Relaxed crystal structures

Mg2Sn (Fm-3m), relaxed in r2SCAN+rVV10:
{"group": "Fm-3m", "cell": {"a": 6.741}, "sites": [["Sn", "4a", 0, 0, 0], ["Mg", "8c", 0.25, 0.25, 0.25]]}

MgHgSn2P4 (I-42m), relaxed in r2SCAN+rVV10:
{"group": "I-42m", "cell": {"a": 5.762, "c": 11.974}, "sites": [["Mg", "2a", 0, 0, 0], ["Hg", "2b", 0, 0, 0.5], ["Sn", "4d", 0, 0.5, 0.25], ["P", "8i", 0.247, 0.247, 0.1248]]}

Hg2Sn17 (Fd-3m), relaxed in r2SCAN+rVV10:
{"group": "Fd-3m", "origin": 2, "cell": {"a": 17.559}, "sites": [["Sn", "8a", 0.125, 0.125, 0.125], ["Sn", "32e", 0.2171, 0.2171, 0.2171], ["Sn", "96g", 0.1824, 0.1824, 0.3704], ["Hg", "16c", 0, 0, 0]]}

Hg4Sn23 (I-43m), relaxed in r2SCAN+rVV10:
{"group": "I-43m", "cell": {"a": 12.052}, "sites": [["Sn", "2a", 0, 0, 0], ["Sn", "8c", 0.365, 0.365, 0.365], ["Sn", "12d", 0.25, 0.5, 0], ["Sn", "24g", 0.4156, 0.4156, 0.1443], ["Hg", "8c", 0.1851, 0.1851, 0.1851]]}

HgSn6 (Cmcm), relaxed in r2SCAN+rVV10:
{"group": "Cmcm", "cell": {"a": 4.642, "b": 12.855, "c": 15.121}, "sites": [["Sn", "8f", 0, 0.2438, 0.5553], ["Sn", "8f", 0, 0.5702, 0.3428], ["Sn", "8f", 0, 0.0292, 0.5916], ["Hg", "4c", 0, 0.2854, 0.25]]}

HgP2 (I4122), relaxed in r2SCAN+rVV10:
{"group": "I4_122", "cell": {"a": 7.656, "c": 4.527}, "sites": [["Hg", "4b", 0, 0, 0.5], ["P", "8f", 0.0757, 0.25, 0.125]]}

HgSn8 (Pmm2), relaxed in r2SCAN+rVV10:
{"group": "Pmm2", "cell": {"a": 15.139, "b": 4.634, "c": 12.856}, "sites": [["Sn", "2e", 0.3041, 0, 0.2438], ["Sn", "2f", 0.3054, 0.5, 0.7433], ["Sn", "2e", 0.1948, 0, 0.7559], ["Sn", "2f", 0.1936, 0.5, 0.2559], ["Sn", "2e", 0.0927, 0, 0.5702], ["Sn", "2f", 0.0926, 0.5, 0.0692], ["Sn", "2e", 0.4072, 0, 0.4292], ["Sn", "2f", 0.4072, 0.5, 0.9291], ["Sn", "2e", 0.3419, 0, 0.0294], ["Sn", "2f", 0.3412, 0.5, 0.5286], ["Sn", "2e", 0.1592, 0, 0.9705], ["Sn", "2f", 0.1581, 0.5, 0.4705], ["Hg", "1a", 0, 0, 0.2855], ["Hg", "1b", 0, 0.5, 0.786], ["Hg", "1c", 0.5, 0, 0.7148]]}
